Relaxed point defects in ScVO4 (I41/a)

Each is one defect in a periodic cell, named by the atoms that it adds and removes. Nearby atoms may have rearranged, and its site needn't be the most stable one. Unless it was free, the lattice is the bulk crystal's, which may come from another functional.

Ca in place of one Sc atom (CaO64Sc15V16, atomic moments summing to 0.9 μB), loosely relaxed in HSE06:
96
Lattice="-9.7023 0 0 0 -9.7023 0 -4.8512 -4.8512 10.6206" pbc="T T T"
O -8.439 -0.706 0.274
O -1.213 -6.734 0.364
O -8.513 -5.225 0.42
O -5.967 -6.837 0.469
O -3.667 -5.289 0.451
O -5.994 -2.072 0.458
O -1.175 -1.952 0.475
O -3.743 -0.442 0.471
Ca -9.704 -8.519 1.331
Sc -4.852 -8.49 1.312
V -2.42 -6.07 1.342
V -7.247 -6.042 1.314
V -7.227 -1.295 1.349
V -2.466 -1.23 1.344
Sc -4.799 -3.671 1.359
Sc -9.744 -3.636 1.386
O -6.562 -9.619 2.123
O -3.182 -7.382 2.17
O -6.478 -4.776 2.188
O -1.65 -4.78 2.201
O -8.052 -2.529 2.213
O -3.214 -2.52 2.217
O -1.76 -9.745 2.309
O -7.97 -7.216 2.276
O -4.157 -9.65 3.129
O -5.585 -7.354 3.129
O -8.938 -4.792 3.132
O -4.067 -4.825 3.106
O -10.471 -2.489 3.148
O -5.65 -2.445 3.098
O -8.888 -9.725 3.173
O -10.524 -7.272 3.18
V -9.695 -10.937 4.042
V -4.86 -10.921 4.012
Sc -7.28 -8.486 4
Sc -2.445 -8.491 4.001
V -4.864 -6.071 3.992
V -9.718 -6.045 4.025
Sc -7.282 -3.653 3.979
Sc -2.427 -3.633 3.98
O -3.554 -11.677 4.846
O -6.156 -5.301 4.828
O -8.418 -11.726 4.891
O -10.942 -10.105 4.91
O -6.141 -10.131 4.861
O -8.467 -6.867 4.897
O -3.589 -6.836 4.866
O -10.989 -5.252 4.884
O -3.621 -4.397 5.742
O -6.074 -2.853 5.742
O -8.416 -9.276 5.787
O -3.587 -9.268 5.761
O -11.01 -7.692 5.8
O -6.126 -7.707 5.752
O -8.46 -4.434 5.763
O -10.951 -2.84 5.769
Sc -12.1 -10.903 6.619
Sc -7.258 -10.909 6.629
V -9.71 -8.486 6.612
V -4.852 -8.473 6.619
Sc -7.31 -6.074 6.616
Sc -12.157 -6.037 6.614
V -9.703 -3.637 6.644
V -4.841 -3.613 6.655
O -8.889 -12.086 7.514
O -4.042 -12.03 7.495
O -10.466 -9.719 7.532
O -5.601 -9.733 7.511
O -8.975 -7.236 7.525
O -4.096 -7.203 7.495
O -10.515 -4.885 7.513
O -5.676 -4.894 7.47
O -12.955 -4.869 8.34
O -6.462 -12.067 8.368
O -11.308 -12.037 8.388
O -8.016 -9.766 8.444
O -12.883 -9.669 8.434
O -6.536 -7.206 8.389
O -8.098 -4.917 8.379
O -11.391 -7.207 8.491
V -12.099 -13.338 9.211
V -7.292 -13.333 9.211
Sc -4.928 -6.029 9.196
Sc -9.657 -10.942 9.285
Sc -4.849 -10.901 9.294
V -12.06 -8.504 9.346
V -7.266 -8.479 9.295
Sc -9.676 -6.048 9.304
O -10.867 -14.125 10.117
O -6.076 -14.136 10.077
O -13.306 -12.557 10.112
O -8.535 -12.581 10.13
O -5.942 -9.185 10.136
O -10.801 -9.297 10.153
O -8.522 -7.708 10.178
O -13.47 -7.647 10.2

Ca in place of one Sc atom (CaO64Sc15V16, charge -1), relaxed in HSE06:
96
Lattice="-9.7023 0 0 0 -9.7023 0 -4.8512 -4.8512 10.6206" pbc="T T T"
O -1.258 -6.74 0.344
O -8.438 -0.525 0.346
O -5.988 -6.846 0.47
O -8.586 -5.302 0.477
O -3.722 -5.281 0.459
O -5.989 -2 0.457
O -1.123 -1.959 0.482
O -3.707 -0.436 0.475
Ca -9.702 -8.485 1.326
Sc -4.847 -8.488 1.318
V -7.264 -6.042 1.32
V -2.444 -6.05 1.323
Sc -9.706 -3.635 1.333
Sc -4.853 -3.64 1.326
V -7.258 -1.222 1.327
V -2.437 -1.229 1.337
O -6.515 -9.606 2.171
O -3.177 -7.371 2.17
O -6.495 -4.769 2.19
O -1.649 -4.775 2.179
O -8.062 -2.495 2.181
O -3.214 -2.508 2.195
O -1.737 -9.744 2.312
O -7.956 -7.222 2.304
O -4.126 -9.639 3.137
O -5.567 -7.34 3.141
O -8.938 -4.78 3.145
O -4.067 -4.816 3.105
O -10.475 -2.49 3.142
O -5.645 -2.459 3.101
O -8.878 -9.711 3.182
O -10.517 -7.259 3.186
V -9.702 -10.931 4.026
V -4.86 -10.916 3.995
Sc -7.264 -8.486 3.992
Sc -2.432 -8.488 3.993
V -4.844 -6.062 4.002
V -9.701 -6.04 4.035
Sc -7.284 -3.641 3.968
Sc -2.423 -3.634 3.969
O -3.568 -11.685 4.837
O -6.142 -5.293 4.836
O -8.432 -11.727 4.885
O -10.948 -10.111 4.905
O -6.131 -10.138 4.867
O -8.448 -6.863 4.905
O -3.564 -6.837 4.867
O -10.979 -5.246 4.887
O -3.612 -4.413 5.741
O -6.1 -2.864 5.739
O -8.42 -9.279 5.791
O -3.59 -9.269 5.765
O -10.978 -7.697 5.792
O -6.106 -7.705 5.762
O -8.447 -4.434 5.765
O -10.964 -2.844 5.769
Sc -12.116 -10.909 6.638
Sc -7.272 -10.925 6.634
V -9.701 -8.492 6.634
V -4.848 -8.486 6.636
Sc -12.133 -6.052 6.633
Sc -7.287 -6.068 6.637
V -9.705 -3.64 6.634
V -4.853 -3.633 6.636
O -8.906 -12.091 7.506
O -4.061 -12.058 7.478
O -10.473 -9.738 7.528
O -5.634 -9.742 7.51
O -8.926 -7.251 7.533
O -4.07 -7.224 7.506
O -10.496 -4.899 7.503
O -5.644 -4.91 7.48
O -11.315 -12.066 8.388
O -6.476 -12.084 8.363
O -12.904 -9.766 8.403
O -8.047 -9.781 8.434
O -11.359 -7.204 8.437
O -6.501 -7.201 8.403
O -12.928 -4.884 8.369
O -8.09 -4.919 8.387
V -12.106 -13.34 9.245
V -7.295 -13.339 9.233
Sc -9.698 -10.921 9.302
Sc -4.855 -10.902 9.279
V -12.13 -8.494 9.278
V -7.282 -8.479 9.267
Sc -9.705 -6.06 9.302
Sc -4.852 -6.069 9.278
O -10.841 -14.108 10.127
O -6.071 -14.148 10.081
O -8.552 -12.575 10.127
O -13.325 -12.517 10.091
O -6.008 -9.202 10.134
O -13.413 -7.765 10.132
O -10.883 -9.28 10.169
O -8.529 -7.705 10.164

Ca in place of one Sc atom (CaO64Sc15V16, charge +2, atomic moments summing to 0.8 μB), loosely relaxed in HSE06:
96
Lattice="-9.7023 0 0 0 -9.7023 0 -4.8512 -4.8512 10.6206" pbc="T T T"
O -8.263 -0.403 0.179
O -1.317 -6.771 0.321
O -5.912 -1.924 0.418
O -6.167 -6.848 0.495
O -3.772 -5.324 0.497
O -1.025 -1.885 0.501
O -3.697 -0.417 0.491
O -8.553 -5.331 0.6
Ca -9.781 -8.622 1.238
V -2.427 -6.026 1.339
Sc -9.688 -3.554 1.336
Sc -4.778 -3.6 1.288
V -7.191 -1.169 1.279
V -2.414 -1.204 1.324
Sc -4.792 -8.438 1.402
V -7.246 -5.962 1.443
O -6.525 -9.53 2.141
O -6.436 -4.654 2.147
O -8.029 -2.367 2.15
O -1.587 -4.768 2.153
O -3.166 -2.49 2.181
O -3.02 -7.34 2.315
O -1.788 -9.724 2.358
O -8.249 -7.241 2.46
O -9.603 -6.957 2.836
O -5.708 -7.212 3.034
O -4.045 -4.798 3.101
O -5.596 -2.386 3.059
O -8.926 -9.702 3.206
O -4.185 -9.574 3.184
O -8.756 -4.594 3.174
O -10.454 -2.488 3.151
Sc -2.437 -3.62 3.929
V -4.863 -10.895 4.039
V -4.849 -6.034 3.983
Sc -7.162 -3.488 3.969
V -9.71 -10.937 4.058
Sc -2.54 -8.598 4.101
Sc -7.289 -8.548 4.066
V -9.409 -5.719 4.257
O -10.984 -5.361 4.734
O -3.573 -11.697 4.838
O -6.114 -5.253 4.822
O -8.442 -11.759 4.915
O -10.994 -10.18 4.94
O -6.182 -10.177 4.885
O -3.644 -6.889 4.88
O -8.337 -6.881 4.977
O -10.964 -7.727 5.685
O -8.576 -4.56 5.684
O -3.584 -4.448 5.708
O -6.102 -2.868 5.745
O -8.464 -9.319 5.806
O -3.633 -9.334 5.794
O -6.091 -7.741 5.753
O -11.008 -2.928 5.783
V -9.742 -8.521 6.627
Sc -12.161 -6.118 6.603
V -4.844 -3.691 6.6
Sc -7.319 -10.963 6.656
Sc -12.156 -10.947 6.662
V -4.881 -8.516 6.668
Sc -7.266 -6.11 6.658
V -9.76 -3.668 6.663
O -8.973 -12.126 7.53
O -4.074 -12.133 7.492
O -10.529 -9.753 7.529
O -5.69 -9.772 7.525
O -8.933 -7.297 7.536
O -4.062 -7.278 7.533
O -10.527 -4.961 7.472
O -5.631 -4.953 7.452
O -12.96 -4.9 8.316
O -8.119 -4.911 8.342
O -6.554 -12.124 8.38
O -12.943 -9.831 8.443
O -11.363 -7.223 8.384
O -6.491 -7.225 8.379
O -11.354 -12.167 8.451
O -8.082 -9.821 8.463
V -12.301 -13.342 9.247
V -12.133 -8.519 9.239
V -7.271 -8.513 9.243
Sc -9.669 -6.149 9.233
Sc -4.865 -6.119 9.244
V -7.371 -13.357 9.257
Sc -9.722 -10.906 9.328
Sc -4.952 -10.905 9.255
O -6.126 -14.19 10.038
O -10.816 -14.094 10.123
O -13.498 -12.505 10.052
O -10.877 -9.249 10.15
O -6.004 -9.19 10.144
O -8.675 -12.605 10.173
O -13.362 -7.78 10.16
O -8.469 -7.704 10.173
